Relaxed surfaces of CuCdGeO4 (P21/c)

Miller indices refer to the conventional cell with roughly a = 4.9 Å, b = 11.4 Å, c = 8.0 Å, beta = 127.8°. A slab's termination, or an adsorbate's site, needn't be the most stable one. Unless it was free, the lattice is the bulk crystal's, which may come from another functional.

A (010) slab with OH added as an adsorbate (8 Cd, 8 Cu, 8 Ge, 1 H and 33 O atoms, net moment 1 μB), relaxed in r2SCAN with the first 28 atoms held:
58
Lattice="6.3042 0 0 0.0013 9.8039 0 0 0 25.0621" pbc="T T F"
O 0.585 4.398 5.896
O 0.585 9.3 5.896
Cd 4.923 4.373 6.354
Cd 4.924 9.275 6.354
O 3.089 3.913 7.125
O 3.089 8.815 7.125
Ge 1.538 4.757 7.305
Ge 1.538 9.659 7.305
O 1.619 1.585 7.659
O 1.619 6.487 7.659
O 5.147 1.028 7.963
O 5.148 5.93 7.963
Cu 0.01 2.432 8.449
Cu 0.011 7.334 8.449
Cu 3.104 2.454 8.526
Cu 3.104 7.356 8.526
O 0.995 3.977 8.81
O 0.995 8.879 8.81
O 4.677 3.357 9.366
O 4.677 8.259 9.366
Ge 4.743 0.224 9.491
Ge 4.744 5.126 9.491
O 3.216 1.011 9.899
O 3.216 5.913 9.899
O 5.828 0.831 10.721
O 5.828 5.733 10.721
Cd 1.507 4.876 10.868
Cd 1.508 9.778 10.868
Cd 4.67 2.487 11.669
Cd 4.631 7.335 11.67
O 2.638 3.296 11.844
O 2.604 8.084 11.79
O 0.054 3.524 12.746
O 0.037 8.294 12.687
O 1.492 0.918 13.121
Ge 1.58 2.695 13.116
Ge 1.583 7.552 13.109
O 1.571 5.763 13.33
O 4.078 1.585 13.647
O 4.072 6.4 13.715
Cu 3.135 0.033 14.036
Cu 6.219 0.037 13.984
Cu 6.239 4.965 14.124
Cu 3.096 4.928 14.16
O 2.011 8.442 14.549
O 2.076 3.483 14.637
O 4.639 4.125 14.834
O 4.719 8.968 14.838
O 6.241 1.658 15.197
Ge 4.606 2.34 15.168
Ge 4.598 7.23 15.251
O 6.207 6.493 15.398
Cd 1.712 1.448 16.407
O 3.533 6.81 16.525
Cd 1.542 7.536 16.534
O 3.722 1.894 16.569
O 0.939 9.444 17.362
H 6.284 9.541 17.357

A (010) slab with OH added as an adsorbate (8 Cd, 8 Cu, 8 Ge, 1 H and 33 O atoms, net moment 1 μB), relaxed in r2SCAN with the first 28 atoms held:
58
Lattice="6.3042 0 0 0.0013 9.8039 0 0 0 25.0621" pbc="T T F"
O 0.585 4.398 5.896
O 0.585 9.3 5.896
Cd 4.923 4.373 6.354
Cd 4.924 9.275 6.354
O 3.089 3.913 7.125
O 3.089 8.815 7.125
Ge 1.538 4.757 7.305
Ge 1.538 9.659 7.305
O 1.619 1.585 7.659
O 1.619 6.487 7.659
O 5.147 1.028 7.963
O 5.148 5.93 7.963
Cu 0.01 2.432 8.449
Cu 0.011 7.334 8.449
Cu 3.104 2.454 8.526
Cu 3.104 7.356 8.526
O 0.995 3.977 8.81
O 0.995 8.879 8.81
O 4.677 3.357 9.366
O 4.677 8.259 9.366
Ge 4.743 0.224 9.491
Ge 4.744 5.126 9.491
O 3.216 1.011 9.899
O 3.216 5.913 9.899
O 5.828 0.831 10.721
O 5.828 5.733 10.721
Cd 1.507 4.876 10.868
Cd 1.508 9.778 10.868
Cd 4.666 2.435 11.67
O 2.665 3.265 11.795
Cd 4.635 7.295 11.758
O 2.647 8.156 11.858
O 0.058 8.357 12.642
O 0.082 3.483 12.7
Ge 1.64 2.678 13.074
Ge 1.572 7.572 13.111
O 1.507 0.919 13.171
O 1.491 5.773 13.179
O 4.109 1.56 13.716
O 4.056 6.517 13.819
Cu 6.267 4.903 13.959
Cu 6.229 9.793 14.02
Cu 3.132 9.789 14.071
Cu 3.147 4.965 14.184
O 2.041 3.492 14.59
O 1.906 8.442 14.612
O 4.806 4.075 14.789
O 4.699 8.944 14.81
Ge 4.695 2.328 15.205
O 6.261 6.228 15.193
O 6.241 1.492 15.39
Ge 4.745 7.244 15.4
Cd 1.769 1.94 16.19
Cd 1.586 7.184 16.443
O 3.746 2.052 16.63
O 3.573 6.666 16.567
O 5.941 7.925 16.95
H 5.514 7.502 17.706

A (010) slab (8 Cd, 8 Cu, 8 Ge and 32 O atoms), relaxed in r2SCAN with the first 28 atoms held:
56
Lattice="6.3042 0 0 0.0013 9.8039 0 0 0 25.0621" pbc="T T F"
O 0.585 4.398 5.896
O 0.585 9.3 5.896
Cd 4.923 4.373 6.354
Cd 4.924 9.275 6.354
O 3.089 3.913 7.125
O 3.089 8.815 7.125
Ge 1.538 4.757 7.305
Ge 1.538 9.659 7.305
O 1.619 1.585 7.659
O 1.619 6.487 7.659
O 5.147 1.028 7.963
O 5.148 5.93 7.963
Cu 0.01 2.432 8.449
Cu 0.011 7.334 8.449
Cu 3.104 2.454 8.526
Cu 3.104 7.356 8.526
O 0.995 3.977 8.81
O 0.995 8.879 8.81
O 4.677 3.357 9.366
O 4.677 8.259 9.366
Ge 4.743 0.224 9.491
Ge 4.744 5.126 9.491
O 3.216 1.011 9.899
O 3.216 5.913 9.899
O 5.828 0.831 10.721
O 5.828 5.733 10.721
Cd 1.507 4.876 10.868
Cd 1.508 9.778 10.868
Cd 4.642 2.421 11.693
Cd 4.642 7.32 11.695
O 2.644 3.254 11.826
O 2.655 8.172 11.84
O 0.039 3.454 12.676
O 0.041 8.353 12.671
Ge 1.569 2.665 13.072
Ge 1.572 7.569 13.072
O 1.503 0.896 13.201
O 1.508 5.798 13.199
O 4.125 1.519 13.748
O 4.124 6.425 13.755
Cu 6.232 4.899 14.037
Cu 6.236 9.801 14.038
Cu 3.142 4.88 14.12
Cu 3.145 9.778 14.118
O 1.983 3.469 14.597
O 1.982 8.37 14.599
O 4.746 4.034 14.907
O 4.756 8.937 14.91
Ge 4.662 2.301 15.255
Ge 4.672 7.205 15.259
O 6.216 1.462 15.437
O 6.221 6.355 15.432
Cd 1.744 1.917 16.211
Cd 1.757 6.805 16.197
O 3.711 1.935 16.662
O 3.72 6.852 16.668

A (010) slab (8 Cd, 8 Cu, 8 Ge and 32 O atoms), relaxed in HSE06+D4 with the first 28 atoms held:
56
Lattice="6.3042 0 0 0.0013 9.8039 0 0 0 25.0621" pbc="T T F"
O 0.585 4.398 5.896
O 0.585 9.3 5.896
Cd 4.923 4.373 6.354
Cd 4.924 9.275 6.354
O 3.089 3.913 7.125
O 3.089 8.815 7.125
Ge 1.538 4.757 7.305
Ge 1.538 9.659 7.305
O 1.619 1.585 7.659
O 1.619 6.487 7.659
O 5.147 1.028 7.963
O 5.148 5.93 7.963
Cu 0.01 2.432 8.449
Cu 0.011 7.334 8.449
Cu 3.104 2.454 8.526
Cu 3.104 7.356 8.526
O 0.995 3.977 8.81
O 0.995 8.879 8.81
O 4.677 3.357 9.366
O 4.677 8.259 9.366
Ge 4.743 0.224 9.491
Ge 4.744 5.126 9.491
O 3.216 1.011 9.899
O 3.216 5.913 9.899
O 5.828 0.831 10.721
O 5.828 5.733 10.721
Cd 1.507 4.876 10.868
Cd 1.508 9.778 10.868
Cd 4.66 2.428 11.675
Cd 4.661 7.33 11.675
O 2.691 3.296 11.839
O 2.691 8.198 11.839
O 0.072 3.456 12.611
O 0.072 8.358 12.611
Ge 1.584 2.668 13.03
Ge 1.585 7.57 13.03
O 1.52 0.912 13.165
O 1.521 5.814 13.165
O 4.169 1.488 13.702
O 4.169 6.39 13.702
Cu 6.253 4.893 13.992
Cu 6.253 9.795 13.992
Cu 3.171 4.855 14.051
Cu 3.171 9.757 14.051
O 1.975 3.478 14.55
O 1.976 8.38 14.55
O 4.767 3.997 14.833
O 4.768 8.899 14.833
Ge 4.682 2.281 15.203
Ge 4.683 7.183 15.203
O 6.228 1.447 15.41
O 6.229 6.349 15.41
Cd 1.734 1.976 16.179
Cd 1.734 6.878 16.179
O 3.703 1.915 16.585
O 3.704 6.817 16.585

A (010) slab with OH added as an adsorbate (8 Cd, 8 Cu, 8 Ge, 1 H and 33 O atoms, net moment 1 μB), relaxed in HSE06+D4 with the first 28 atoms held:
58
Lattice="6.3042 0 0 0.0013 9.8039 0 0 0 25.0621" pbc="T T F"
O 0.585 4.398 5.896
O 0.585 9.3 5.896
Cd 4.923 4.373 6.354
Cd 4.924 9.275 6.354
O 3.089 3.913 7.125
O 3.089 8.815 7.125
Ge 1.538 4.757 7.305
Ge 1.538 9.659 7.305
O 1.619 1.585 7.659
O 1.619 6.487 7.659
O 5.147 1.028 7.963
O 5.148 5.93 7.963
Cu 0.01 2.432 8.449
Cu 0.011 7.334 8.449
Cu 3.104 2.454 8.526
Cu 3.104 7.356 8.526
O 0.995 3.977 8.81
O 0.995 8.879 8.81
O 4.677 3.357 9.366
O 4.677 8.259 9.366
Ge 4.743 0.224 9.491
Ge 4.744 5.126 9.491
O 3.216 1.011 9.899
O 3.216 5.913 9.899
O 5.828 0.831 10.721
O 5.828 5.733 10.721
Cd 1.507 4.876 10.868
Cd 1.508 9.778 10.868
Cd 4.669 2.489 11.649
Cd 4.64 7.339 11.651
O 2.64 3.298 11.817
O 2.637 8.118 11.799
O 0.055 8.285 12.632
O 0.057 3.519 12.704
O 1.484 0.93 13.105
Ge 1.573 2.694 13.07
Ge 1.588 7.553 13.075
O 1.595 5.772 13.294
O 4.081 1.561 13.594
O 4.088 6.363 13.678
Cu 6.211 0.034 13.94
Cu 3.132 0.014 13.979
Cu 3.095 4.923 14.105
Cu 6.235 4.955 14.082
O 1.988 8.446 14.512
O 2.066 3.51 14.572
O 4.603 4.101 14.771
O 4.713 8.934 14.758
Ge 4.57 2.324 15.114
O 6.204 1.659 15.172
Ge 4.604 7.218 15.203
O 6.202 6.48 15.358
Cd 1.638 1.44 16.406
O 3.649 1.857 16.478
O 3.523 6.797 16.456
Cd 1.539 7.511 16.479
O 0.923 9.405 17.327
H 6.271 9.478 17.383
